Relaxed structures: Pmc21 AlGaN2(100) [wurtzite (11-20)] on R-3m KLaO2(10-14)

2 cells of AlGaN2(100) on 2 of KLaO2(10-14), with [011] along [1-210]; the film is strained by +3.7% and −3.1% in the plane and +0.3% along its normal. The learned potential PET-MAD placed the film on the substrate, for up to three pairs of terminations. DFT then relaxed up to 6 Å on each side of the interface, with the rest of the substrate held and the rest of the film rigid, and the same atoms of each slab alone.

The interface (24 Al, 24 Ga, 14 K, 14 La, 48 N and 28 O atoms), relaxed in r2SCAN+rVV10:
152
Lattice="7.4066 0 0 0 7.5034 0 0 0 50.4" pbc="T T F"
K 0.004 4.115 7.619
K 3.708 4.115 7.619
O 1.85 6.309 7.714
O 5.553 6.309 7.714
La -0.001 0.26 7.779
La 3.703 0.26 7.779
O 1.851 1.926 7.964
O 5.554 1.926 7.964
O 0.002 0.546 10.114
O 3.705 0.546 10.114
La 1.849 2.17 10.319
La 5.552 2.17 10.319
K 1.853 5.883 10.38
K 5.556 5.883 10.38
O 3.702 3.742 10.56
O 7.406 3.742 10.56
O 1.852 2.35 12.794
O 5.555 2.35 12.794
K 0 0.192 12.99
K 3.703 0.192 12.99
La 0 3.944 12.99
La 3.703 3.944 12.99
O 1.852 5.538 13.185
O 5.555 5.538 13.185
O 0 4.178 15.43
O 3.703 4.178 15.43
K 1.852 2.02 15.625
K 5.555 2.02 15.625
La 1.852 5.772 15.625
La 5.555 5.772 15.625
O 0 7.366 15.82
O 3.703 7.366 15.82
O 1.852 6.005 18.065
O 5.555 6.005 18.065
La 0 0.096 18.26
La 3.703 0.096 18.26
K 0 3.848 18.26
K 3.703 3.848 18.26
O 1.852 1.69 18.456
O 5.555 1.69 18.456
O 3.697 0.329 20.647
O 7.39 0.325 20.658
La 1.852 1.928 20.906
La 5.57 1.893 20.903
K 1.883 5.654 20.871
K 5.553 5.675 20.886
O 3.684 3.453 21.005
O 7.388 3.456 21.032
K 3.713 0.079 23.318
K 0.298 7.471 23.326
La 3.804 3.783 23.531
La 0.01 3.977 23.524
O 1.879 2.109 23.576
O 5.541 2.086 23.63
O 1.865 5.411 23.745
O 5.559 5.386 23.815
Al 6.062 1.679 25.482
Al 1.721 2.344 25.528
Al 5.397 6.159 25.545
N 7.393 2.999 25.569
N 2.981 3.702 25.635
Al 2.359 5.486 25.582
N 3.666 6.74 25.609
N 6.674 7.471 25.551
N 1.833 1.257 27.043
N 4.979 1.849 27.032
Ga 3.577 0.419 27.07
Ga 4.178 3.595 27.122
Ga 7.271 4.182 27.103
N 5.548 5.016 27.061
N 1.242 5.592 27.069
Ga 0.417 7.35 27.051
Al 6.013 1.689 28.633
Al 1.7 2.311 28.639
Al 5.399 6.073 28.648
N 7.381 3.04 28.658
N 3.021 3.711 28.669
Al 2.308 5.454 28.651
N 3.674 6.803 28.671
N 6.726 7.46 28.661
Ga 3.565 0.438 30.229
N 1.824 1.279 30.219
N 4.985 1.834 30.214
Ga 4.159 3.586 30.233
Ga 7.268 4.185 30.227
N 5.53 5.029 30.221
N 1.277 5.584 30.223
Ga 0.452 7.338 30.225
Al 6.011 1.691 31.799
Al 1.69 2.314 31.8
N 7.377 3.054 31.799
N 3.024 3.7 31.799
Al 2.308 5.443 31.799
Al 5.393 6.066 31.8
N 3.674 6.806 31.799
N 6.728 7.451 31.799
Ga 3.555 0.436 33.375
N 1.813 1.271 33.376
N 4.977 1.833 33.374
Ga 4.149 3.579 33.375
Ga 7.258 4.188 33.375
N 5.516 5.023 33.376
N 1.274 5.584 33.374
Ga 0.446 7.33 33.375
Al 6.011 1.691 34.95
Al 1.69 2.314 34.951
N 7.377 3.054 34.95
N 3.024 3.7 34.95
Al 2.308 5.443 34.95
Al 5.393 6.066 34.951
N 3.674 6.806 34.95
N 6.728 7.451 34.95
Ga 3.555 0.436 36.526
N 1.813 1.271 36.527
N 4.977 1.833 36.526
Ga 4.149 3.579 36.526
Ga 7.258 4.188 36.526
N 5.516 5.023 36.527
N 1.274 5.584 36.526
Ga 0.446 7.33 36.526
Al 6.011 1.691 38.095
Al 1.687 2.316 38.096
N 7.37 3.049 38.097
N 3.016 3.703 38.097
Al 2.308 5.442 38.095
Al 5.39 6.068 38.096
N 3.667 6.801 38.097
N 6.72 7.454 38.097
Ga 3.55 0.44 39.651
N 1.81 1.284 39.674
N 4.987 1.823 39.673
Ga 4.154 3.575 39.652
Ga 7.253 4.192 39.651
N 5.513 5.036 39.674
N 1.283 5.575 39.673
Ga 0.451 7.327 39.652
Al 6.019 1.668 41.277
Al 1.662 2.323 41.277
N 7.356 3.046 41.256
N 3.012 3.689 41.255
Al 2.316 5.42 41.277
Al 5.366 6.075 41.277
N 3.653 6.797 41.256
N 6.715 7.441 41.255
Ga 3.523 0.65 42.616
Ga 4.359 3.549 42.617
Ga 7.227 4.402 42.616
Ga 0.656 7.3 42.617
N 1.78 1.241 42.787
N 4.944 1.802 42.786
N 5.483 4.992 42.787
N 1.241 5.553 42.786

The strained slab of Pmc21 AlGaN2(100) [wurtzite (11-20)] alone (24 Al, 24 Ga and 48 N atoms), relaxed in r2SCAN+rVV10:
96
Lattice="7.4066 0 0 0 7.5034 0 0 0 30.72" pbc="T T F"
N 7.348 3.02 6.705
N 3.003 3.685 6.707
N 3.645 6.772 6.704
N 6.706 7.436 6.707
Al 6.215 1.648 6.914
Al 1.653 2.525 6.913
Al 2.512 5.4 6.914
Al 5.357 6.277 6.912
Ga 3.543 0.434 8.232
Ga 4.16 3.567 8.235
Ga 7.246 4.186 8.232
Ga 0.457 7.319 8.235
N 1.82 1.274 8.284
N 4.974 1.825 8.286
N 5.523 5.026 8.284
N 1.27 5.577 8.286
Al 6.018 1.689 9.876
Al 1.692 2.322 9.877
N 7.372 3.057 9.856
N 3.034 3.702 9.857
Al 2.314 5.441 9.876
Al 5.395 6.074 9.877
N 3.669 6.809 9.856
N 6.737 7.454 9.857
Ga 3.563 0.436 11.431
N 1.824 1.278 11.439
N 4.983 1.832 11.439
Ga 4.157 3.584 11.432
Ga 7.267 4.187 11.431
N 5.527 5.03 11.439
N 1.28 5.583 11.438
Ga 0.454 7.336 11.432
Al 6.015 1.694 13.01
Al 1.693 2.316 13.011
N 7.38 3.057 13.01
N 3.028 3.702 13.01
Al 2.311 5.445 13.01
Al 5.396 6.068 13.011
N 3.677 6.808 13.01
N 6.731 7.454 13.01
Ga 3.558 0.438 14.586
N 1.816 1.273 14.587
N 4.981 1.835 14.586
Ga 4.152 3.581 14.586
Ga 7.262 4.19 14.586
N 5.52 5.025 14.587
N 1.278 5.587 14.586
Ga 0.449 7.333 14.586
Al 6.015 1.694 16.161
Al 1.693 2.316 16.163
N 7.38 3.057 16.162
N 3.028 3.702 16.162
Al 2.311 5.445 16.161
Al 5.396 6.068 16.163
N 3.677 6.808 16.162
N 6.731 7.454 16.162
Ga 3.558 0.438 17.738
N 1.816 1.273 17.738
N 4.981 1.835 17.737
Ga 4.152 3.581 17.738
Ga 7.262 4.19 17.738
N 5.52 5.025 17.738
N 1.278 5.587 17.737
Ga 0.449 7.333 17.738
Al 6.015 1.693 19.306
Al 1.69 2.318 19.307
N 7.373 3.051 19.308
N 3.02 3.705 19.309
Al 2.312 5.445 19.306
Al 5.393 6.07 19.307
N 3.67 6.803 19.308
N 6.723 7.457 19.309
Ga 3.553 0.442 20.862
N 1.813 1.286 20.885
N 4.99 1.826 20.885
Ga 4.158 3.577 20.863
Ga 7.257 4.194 20.862
N 5.516 5.038 20.885
N 1.287 5.577 20.885
Ga 0.454 7.329 20.863
Al 6.022 1.67 22.488
Al 1.666 2.325 22.488
N 7.36 3.048 22.467
N 3.015 3.692 22.466
Al 2.319 5.422 22.488
Al 5.369 6.077 22.488
N 3.657 6.8 22.467
N 6.718 7.443 22.466
Ga 3.527 0.653 23.827
Ga 4.362 3.551 23.828
Ga 7.23 4.404 23.827
Ga 0.659 7.303 23.828
N 1.784 1.243 23.998
N 4.948 1.804 23.997
N 5.487 4.995 23.998
N 1.245 5.556 23.997

The interface (24 Al, 24 Ga, 14 K, 14 La, 48 N and 28 O atoms), relaxed in r2SCAN+rVV10:
152
Lattice="7.4066 0 0 0 7.5034 0 0 0 50.4" pbc="T T F"
K 0.004 4.115 7.425
K 3.708 4.115 7.425
O 1.85 6.309 7.52
O 5.553 6.309 7.52
La -0.001 0.26 7.585
La 3.703 0.26 7.585
O 1.851 1.926 7.77
O 5.554 1.926 7.77
O 0.002 0.546 9.92
O 3.705 0.546 9.92
La 1.849 2.17 10.126
La 5.552 2.17 10.126
K 1.853 5.883 10.186
K 5.556 5.883 10.186
O 3.702 3.742 10.366
O 7.406 3.742 10.366
O 1.852 2.35 12.6
O 5.555 2.35 12.6
K 0 0.192 12.796
K 3.703 0.192 12.796
La 0 3.944 12.796
La 3.703 3.944 12.796
O 1.852 5.538 12.991
O 5.555 5.538 12.991
O 0 4.178 15.236
O 3.703 4.178 15.236
K 1.852 2.02 15.431
K 5.555 2.02 15.431
La 1.852 5.772 15.431
La 5.555 5.772 15.431
O 0 7.366 15.627
O 3.703 7.366 15.627
O 1.852 6.005 17.871
O 5.555 6.005 17.871
La 0 0.096 18.067
La 3.703 0.096 18.067
K 0 3.848 18.067
K 3.703 3.848 18.067
O 1.852 1.69 18.262
O 5.555 1.69 18.262
O 3.708 0.305 20.494
O 7.402 0.31 20.497
La 1.86 1.898 20.713
La 5.553 1.92 20.708
K 1.852 5.658 20.711
K 5.568 5.651 20.71
O 3.695 3.513 20.932
O 7.405 3.507 20.919
O 1.844 2.079 23.149
O 5.553 2.086 23.154
K 3.89 7.395 23.295
K 0.008 7.48 23.3
La 0.029 3.619 23.401
La 3.688 3.712 23.412
O 5.518 5.251 23.74
O 1.839 5.206 23.809
Ga 6.042 5.341 25.63
Ga 1.688 5.953 25.613
N 3.667 2.902 25.733
N 6.786 3.519 25.75
N 7.357 6.684 25.741
N 3.064 7.278 25.717
Ga 5.429 2.251 25.846
Ga 2.422 1.49 25.852
Al 7.241 0.229 27.221
N 5.51 0.964 27.238
N 1.135 1.658 27.242
Al 0.457 3.406 27.243
Al 3.521 4.027 27.233
N 1.811 4.739 27.189
N 4.851 5.389 27.184
Al 4.131 7.116 27.21
Ga 2.301 1.523 28.828
Ga 5.409 2.134 28.827
N 3.668 2.978 28.816
N 6.826 3.532 28.823
Ga 5.999 5.284 28.784
Ga 1.698 5.882 28.783
N 7.368 6.726 28.828
N 3.127 7.275 28.818
Al 7.239 0.256 30.389
N 5.514 0.99 30.386
N 1.161 1.649 30.387
Al 0.453 3.394 30.387
Al 3.535 4.016 30.387
N 1.812 4.748 30.374
N 4.871 5.395 30.374
Al 4.154 7.131 30.384
Ga 2.298 1.523 31.959
Ga 5.407 2.132 31.959
N 3.665 2.967 31.959
N 6.829 3.529 31.958
Ga 6.001 5.275 31.959
Ga 1.704 5.884 31.959
N 7.368 6.719 31.959
N 3.126 7.28 31.958
Al 7.245 0.258 33.535
N 5.526 0.999 33.534
N 1.173 1.644 33.534
Al 0.457 3.387 33.534
Al 3.542 4.01 33.535
N 1.823 4.75 33.534
N 4.876 5.396 33.534
Al 4.16 7.139 33.534
Ga 2.298 1.523 35.11
Ga 5.407 2.132 35.11
N 3.665 2.967 35.111
N 6.829 3.529 35.109
Ga 6.001 5.275 35.11
Ga 1.704 5.884 35.11
N 7.368 6.719 35.111
N 3.126 7.28 35.109
Al 7.245 0.258 36.686
N 5.526 0.999 36.685
N 1.173 1.644 36.685
Al 0.457 3.387 36.685
Al 3.542 4.01 36.686
N 1.823 4.75 36.685
N 4.876 5.396 36.685
Al 4.16 7.139 36.685
Ga 2.303 1.525 38.259
Ga 5.409 2.131 38.26
N 3.67 2.97 38.257
N 6.83 3.524 38.255
Ga 6.006 5.276 38.259
Ga 1.706 5.883 38.26
N 7.373 6.722 38.257
N 3.126 7.276 38.255
Al 7.245 0.265 39.813
N 5.518 0.999 39.834
N 1.179 1.646 39.835
Al 0.46 3.385 39.812
Al 3.542 4.017 39.813
N 1.815 4.751 39.834
N 4.882 5.398 39.835
Al 4.163 7.136 39.812
N 3.67 2.961 41.407
N 6.816 3.522 41.403
N 7.373 6.713 41.407
N 3.113 7.274 41.403
Ga 2.303 1.509 41.455
Ga 5.391 2.128 41.454
Ga 6.006 5.261 41.455
Ga 1.688 5.88 41.454
Al 7.201 0.462 42.767
Al 0.65 3.341 42.765
Al 3.498 4.213 42.767
Al 4.353 7.093 42.765
N 5.49 0.954 42.974
N 1.136 1.625 42.974
N 1.787 4.706 42.974
N 4.839 5.377 42.974

The strained slab of Pmc21 AlGaN2(100) [wurtzite (11-20)] alone (24 Al, 24 Ga and 48 N atoms), relaxed in r2SCAN+rVV10:
96
Lattice="7.4066 0 0 0 7.5034 0 0 0 30.72" pbc="T T F"
N 3.634 2.909 6.72
N 6.787 3.482 6.718
N 7.337 6.661 6.72
N 3.083 7.234 6.718
Ga 2.493 1.476 6.878
Ga 5.376 2.315 6.879
Ga 6.197 5.227 6.878
Ga 1.672 6.067 6.879
Al 7.216 0.243 8.223
N 5.501 0.963 8.248
N 1.15 1.615 8.249
Al 0.453 3.347 8.224
Al 3.513 3.995 8.223
N 1.798 4.715 8.248
N 4.853 5.367 8.249
Al 4.157 7.098 8.224
Ga 2.297 1.5 9.846
Ga 5.398 2.114 9.846
N 3.657 2.959 9.836
N 6.832 3.499 9.836
Ga 6.001 5.252 9.846
Ga 1.694 5.865 9.846
N 7.361 6.711 9.836
N 3.128 7.251 9.836
Al 7.234 0.238 11.407
N 5.511 0.971 11.41
N 1.159 1.624 11.411
Al 0.449 3.364 11.406
Al 3.531 3.99 11.407
N 1.808 4.723 11.41
N 4.863 5.376 11.411
Al 4.152 7.116 11.406
Ga 2.294 1.504 12.982
Ga 5.403 2.113 12.982
N 3.661 2.948 12.983
N 6.825 3.509 12.981
Ga 5.997 5.255 12.982
Ga 1.7 5.864 12.982
N 7.364 6.699 12.983
N 3.122 7.261 12.981
Al 7.241 0.239 14.558
N 5.522 0.979 14.557
N 1.169 1.625 14.557
Al 0.453 3.368 14.557
Al 3.538 3.991 14.558
N 1.819 4.731 14.557
N 4.872 5.376 14.557
Al 4.156 7.12 14.557
Ga 2.294 1.504 16.133
Ga 5.403 2.113 16.133
N 3.661 2.948 16.134
N 6.825 3.509 16.133
Ga 5.997 5.255 16.133
Ga 1.7 5.864 16.133
N 7.364 6.699 16.134
N 3.122 7.261 16.133
Al 7.241 0.239 17.709
N 5.522 0.979 17.709
N 1.169 1.625 17.709
Al 0.453 3.368 17.708
Al 3.538 3.991 17.709
N 1.819 4.731 17.709
N 4.872 5.376 17.709
Al 4.156 7.12 17.708
Ga 2.299 1.505 19.282
Ga 5.405 2.112 19.283
N 3.666 2.951 19.28
N 6.826 3.505 19.278
Ga 6.002 5.257 19.282
Ga 1.702 5.864 19.283
N 7.369 6.702 19.28
N 3.122 7.256 19.278
Al 7.241 0.246 20.836
Al 0.456 3.365 20.835
Al 3.538 3.998 20.836
Al 4.16 7.117 20.835
N 5.514 0.98 20.857
N 1.175 1.627 20.858
N 1.811 4.731 20.857
N 4.878 5.378 20.858
N 3.666 2.942 22.43
N 6.812 3.503 22.426
N 7.369 6.694 22.43
N 3.109 7.254 22.426
Ga 2.299 1.49 22.478
Ga 5.387 2.109 22.478
Ga 6.002 5.242 22.478
Ga 1.684 5.86 22.478
Al 7.197 0.442 23.791
Al 0.646 3.322 23.788
Al 3.494 4.194 23.791
Al 4.349 7.074 23.788
N 5.487 0.935 23.997
N 1.132 1.606 23.998
N 1.783 4.686 23.997
N 4.835 5.358 23.998
